Relaxed surfaces of NdMg2P2 (P-3m1)

Miller indices refer to the conventional cell with roughly a = 4.2 Å, c = 7.0 Å. A slab's termination, or an adsorbate's site, needn't be the most stable one. Unless it was free, the lattice is the bulk crystal's, which may come from another functional.

A (10-11) slab (6 Mg, 3 Nd and 6 P atoms), relaxed in RPBE:
15
Lattice="4.2751 0 0 2.1376 7.9508 0 0 0 24.0604" pbc="T T F"
Mg 2.138 1.644 7.98
P 4.275 0.384 8.425
P 2.138 4.062 8.863
Nd 4.275 6.117 8.981
Mg 4.275 2.85 9.742
Mg 2.138 7.936 11.004
P 4.275 6.688 11.787
Nd 2.138 4.503 12.03
P 4.275 2.318 12.273
Mg 2.138 1.07 13.057
Mg 4.275 6.156 14.318
Nd 4.275 2.888 15.08
P 2.138 4.944 15.197
P 2.138 0.67 15.636
Mg 2.138 7.362 16.08

A (10-11) slab with H added as an adsorbate (1 H, 12 Mg, 6 Nd and 12 P atoms), relaxed in RPBE with the first 18 atoms held:
31
Lattice="2.1376 7.9508 0 -8.5503 0 0 0 0 24.0604" pbc="T T F"
Mg -6.413 1.644 6.73
Mg -2.138 1.644 6.73
P -4.275 0.384 7.175
P 0 0.384 7.175
P -6.413 4.062 7.613
P -2.138 4.062 7.613
Nd -4.275 6.117 7.731
Nd 0 6.117 7.731
Mg -4.275 2.85 8.492
Mg 0 2.85 8.492
Mg -6.413 7.936 9.754
Mg -2.138 7.936 9.754
P -4.275 6.688 10.537
P 0 6.688 10.537
Nd -6.413 4.503 10.78
Nd -2.138 4.503 10.78
P -4.275 2.318 11.023
P 0 2.318 11.023
Mg -6.407 1.048 11.817
Mg -2.143 1.05 11.819
Mg -4.353 6.204 13.13
Mg 0.076 6.202 13.132
Nd 0 2.832 13.874
Nd -4.273 2.86 13.864
P -6.416 4.868 13.88
P -2.135 4.949 13.889
P -6.444 0.645 14.35
P -2.108 0.646 14.353
Mg -2.138 7.375 14.853
Mg -6.413 7.233 15.459
H -6.411 6.983 17.183

A (10-11) slab with H added as an adsorbate (1 H, 12 Mg, 6 Nd and 12 P atoms), relaxed in RPBE with the first 18 atoms held:
31
Lattice="2.1376 7.9508 0 -8.5503 0 0 0 0 24.0604" pbc="T T F"
Mg -6.413 1.644 6.73
Mg -2.138 1.644 6.73
P -4.275 0.384 7.175
P 0 0.384 7.175
P -6.413 4.062 7.613
P -2.138 4.062 7.613
Nd -4.275 6.117 7.731
Nd 0 6.117 7.731
Mg -4.275 2.85 8.492
Mg 0 2.85 8.492
Mg -6.413 7.936 9.754
Mg -2.138 7.936 9.754
P -4.275 6.688 10.537
P 0 6.688 10.537
Nd -6.413 4.503 10.78
Nd -2.138 4.503 10.78
P -4.275 2.318 11.023
P 0 2.318 11.023
Mg -6.415 1.06 11.767
Mg -2.136 1.057 11.772
Mg -4.35 6.175 13.113
Mg 0.075 6.171 13.12
Nd -4.293 2.861 13.839
P -2.127 4.893 13.893
Nd 0.018 2.786 14.122
P -6.417 4.964 14.073
P -6.331 0.618 14.253
P -2.221 0.627 14.255
Mg -2.133 7.288 14.799
Mg -6.418 7.678 15.185
H 0.007 1.503 16.063

A (10-11) slab (12 Mg, 6 Nd and 12 P atoms), relaxed in RPBE with the first 18 atoms held:
30
Lattice="2.1376 7.9508 0 -8.5503 0 0 0 0 24.0604" pbc="T T F"
Mg -6.413 1.644 6.73
Mg -2.138 1.644 6.73
P -4.275 0.384 7.175
P 0 0.384 7.175
P -6.413 4.062 7.613
P -2.138 4.062 7.613
Nd -4.275 6.117 7.731
Nd 0 6.117 7.731
Mg -4.275 2.85 8.492
Mg 0 2.85 8.492
Mg -6.413 7.936 9.754
Mg -2.138 7.936 9.754
P -4.275 6.688 10.537
P 0 6.688 10.537
Nd -6.413 4.503 10.78
Nd -2.138 4.503 10.78
P -4.275 2.318 11.023
P 0 2.318 11.023
Mg -6.413 1.068 11.815
Mg -2.137 1.068 11.815
Mg -4.277 6.152 13.07
Mg 0.002 6.153 13.071
Nd -4.275 2.886 13.837
Nd 0 2.886 13.837
P -6.413 4.942 13.955
P -2.138 4.943 13.951
P -6.414 0.67 14.391
P -2.137 0.671 14.391
Mg -6.413 7.358 14.838
Mg -2.138 7.359 14.831

A (0001) slab (4 Mg, 2 Nd and 4 P atoms), relaxed in r2SCAN:
10
Lattice="4.2253 0 0 -2.1127 3.6592 0 0 0 27.5886" pbc="T T F"
Mg 2.113 1.22 7.85
P 0 2.439 8.455
Nd 0 0 10.309
P 2.113 1.22 12.104
Mg 0 2.439 12.847
Mg 2.113 1.22 14.741
P 0 2.439 15.484
Nd 0 0 17.279
P 2.113 1.22 19.134
Mg 0 2.439 19.738

A (10-11) slab (10 Mg, 5 Nd and 10 P atoms), relaxed in r2SCAN:
25
Lattice="4.2253 0 0 2.1127 7.8813 0 0 0 30.4425" pbc="T T F"
Mg 2.113 1.653 7.962
P 4.225 0.411 8.436
P 2.113 4.032 8.863
Nd 4.225 6.093 8.942
Mg 4.225 2.83 9.718
Mg 4.225 0.015 10.987
P 4.225 6.654 11.746
Nd 2.113 4.485 11.939
P 4.225 2.321 12.234
Mg 2.113 1.106 12.971
Mg 4.225 6.168 14.245
P 2.113 4.945 14.97
Nd 4.225 2.784 15.221
P 2.113 0.623 15.473
Mg 2.113 7.282 16.198
Mg 2.113 4.463 17.471
P 4.225 3.248 18.208
Nd 2.113 1.084 18.503
P 2.113 6.796 18.696
Mg 4.225 5.554 19.455
Mg 4.225 2.739 20.725
Nd 2.113 7.357 21.5
P 2.113 1.537 21.579
P 4.225 5.158 22.006
Mg 2.113 3.916 22.481

A (10-12) slab (12 Mg, 6 Nd and 12 P atoms), relaxed in r2SCAN:
30
Lattice="4.2253 0 0 0 10.1136 0 0 0 29.0687" pbc="T T F"
Mg 0 1.219 7.835
P 2.113 2.77 7.915
Mg 0 8.347 8.11
Nd 0 4.653 8.353
P 2.113 6.871 8.613
P 0 0.073 10.274
Mg 2.113 8.722 10.45
Nd 2.113 2.087 10.758
Mg 2.113 5.699 10.885
P 0 4.276 11.219
P 2.113 7.513 12.787
Mg 0 6.113 13.105
Nd 0 9.612 13.243
Mg 0 3.023 13.441
P 2.113 1.64 13.752
P 0 4.869 15.317
Mg 2.113 3.487 15.628
Nd 2.113 7.011 15.826
Mg 2.113 0.396 15.963
P 0 9.11 16.282
P 2.113 2.234 17.849
Mg 0 0.81 18.184
Nd 0 4.422 18.31
Mg 0 7.902 18.618
P 2.113 6.437 18.795
P 0 9.752 20.456
Nd 2.113 1.857 20.716
Mg 2.113 8.276 20.959
P 0 3.74 21.153
Mg 2.113 5.291 21.234

A (11-21) slab (12 Mg, 6 Nd and 12 P atoms), relaxed in r2SCAN:
30
Lattice="7.3185 0 0 3.6592 7.293 0 0 0 27.1044" pbc="T T F"
Mg 6.944 2.143 7.894
P 5.935 4.464 8.074
Nd 3.687 6.026 8.628
Mg 2.374 1.282 8.848
P 4.927 0.554 8.97
Mg 4.784 3.013 9.768
P 2.398 3.821 9.993
Nd 7.326 5.453 10.339
P 4.88 7.168 11.005
Mg 6.065 0.643 11.237
Mg 1.242 2.4 11.722
P 6.107 3.153 12.039
Nd 3.645 4.836 12.561
P 8.541 6.572 13.072
Mg 6.091 7.278 13.253
Mg 4.886 1.8 13.851
P 2.437 2.506 14.032
Nd 7.332 4.242 14.543
P 4.871 5.926 15.065
Mg 9.736 6.678 15.382
Mg 1.253 1.142 15.868
P 6.098 1.91 16.099
Nd 3.652 3.625 16.765
P 8.58 5.257 17.111
Mg 6.194 6.065 17.336
P 2.392 1.231 18.134
Mg 4.945 0.503 18.256
Nd 7.29 3.052 18.477
P 5.043 4.614 19.03
Mg 4.033 6.935 19.21

A (10-13) slab (12 Mg, 6 Nd and 12 P atoms), relaxed in r2SCAN:
30
Lattice="4.2253 0 0 2.1127 13.009 0 0 0 27.0656" pbc="T T F"
Mg 4.225 0.325 7.923
P 2.113 1.741 7.913
Nd 4.225 3.573 8.744
Mg 4.225 7.209 9.152
P 2.113 5.657 9.378
Mg 4.225 10.138 9.469
P 2.113 11.632 9.792
Nd 2.113 0.541 10.64
Mg 2.113 4.1 11.409
P 4.225 2.626 11.477
Mg 2.113 7.171 11.542
P 4.225 8.632 11.659
Nd 2.113 10.534 12.547
Mg 4.225 0.954 13.419
P 4.225 12.532 13.486
Mg 4.225 4.106 13.646
P 2.113 5.538 13.579
Nd 4.225 7.535 14.518
P 2.113 9.438 15.406
Mg 4.225 10.898 15.523
P 4.225 2.435 15.588
Mg 2.113 0.961 15.657
Nd 2.113 4.52 16.425
P 4.225 6.438 17.274
Mg 2.113 7.931 17.597
P 4.225 12.413 17.687
Mg 2.113 10.861 17.913
Nd 4.225 1.488 18.322
Mg 4.225 4.735 19.142
P 2.113 3.319 19.152

A (21-33) slab (36 Mg, 18 Nd and 36 P atoms), relaxed in r2SCAN:
90
Lattice="11.1792 0 0 1.597 16.2408 0 0 0 26.22" pbc="T T F"
Mg 1.624 12.781 7.936
Nd 0.118 0.021 7.988
P 3.359 6.395 8.204
Mg 10.332 3.231 8.31
P 3.947 14.446 8.295
Mg 5.594 5.475 8.444
P 1.614 2.254 8.533
P 2.506 10.523 8.55
Mg 6.314 13.592 8.481
Nd 4.685 8.817 8.964
Nd 3.947 0.744 9.12
Mg 10.424 14.132 9.163
Mg 3.098 4.135 9.334
Mg 9.662 6.123 9.354
P 7.282 7.073 9.448
P 8.02 15.161 9.416
P 5.604 3.148 9.556
P 6.468 11.278 9.582
Mg 4.047 12.139 9.62
Nd 7.958 1.454 10.128
Nd 8.745 9.567 10.332
Mg 2.319 6.874 10.409
P 11.963 15.843 10.643
P 11.111 7.764 10.718
Mg 3.208 14.942 10.694
P 9.64 3.849 10.823
Mg 7.246 4.761 10.773
P 10.371 11.955 10.797
Mg 8.036 12.901 10.827
Nd 1.536 10.271 11.204
Nd 0.778 2.143 11.33
Mg 6.386 7.565 11.802
P 3.975 8.489 11.769
Mg 7.22 15.658 11.813
P 3.217 0.316 11.873
P 2.378 4.597 11.924
Mg 11.173 5.511 12.026
P 3.171 12.719 12.015
Mg 11.913 13.588 11.957
Nd 4.818 2.839 12.448
Nd 5.626 10.998 12.586
Mg 9.586 0.188 12.989
P 7.183 1.045 13.008
Mg 3.93 6.221 13.083
Mg 10.443 8.26 13.137
P 7.984 9.15 13.057
P 6.39 5.331 13.163
P 7.19 13.435 13.212
Mg 4.788 14.293 13.231
Nd 8.747 3.482 13.634
Nd 9.555 11.642 13.772
P 11.202 1.762 14.205
Mg 3.2 8.97 14.194
Mg 2.46 0.892 14.263
P 11.995 9.883 14.296
P 11.156 14.164 14.347
Mg 7.988 6.916 14.418
Mg 8.75 15.063 14.407
P 10.399 5.992 14.451
Nd 2.416 12.337 14.89
Nd 1.658 4.209 15.016
Mg 6.338 1.58 15.393
P 4.002 2.525 15.423
Mg 7.127 9.72 15.447
P 4.733 10.632 15.397
P 3.262 6.717 15.502
Mg 1.584 15.779 15.526
P 4.007 14.878 15.577
Mg 0.875 7.606 15.811
Nd 5.629 4.913 15.888
Nd 6.416 13.027 16.092
Mg 10.327 2.342 16.6
P 7.905 3.202 16.638
P 8.769 11.333 16.664
P 7.091 7.408 16.772
P 7.95 15.56 16.804
Mg 4.711 8.358 16.866
Mg 11.275 10.345 16.886
Mg 3.949 0.348 17.057
Nd 10.426 13.737 17.1
Nd 9.688 5.663 17.256
Mg 8.06 0.888 17.739
P 0.688 3.958 17.67
P 1.58 12.226 17.687
Mg 8.78 9.006 17.776
P 10.427 0.035 17.925
Mg 4.041 11.249 17.91
P 11.014 8.086 18.016
Nd 3.076 14.46 18.232
Mg 1.57 1.699 18.284
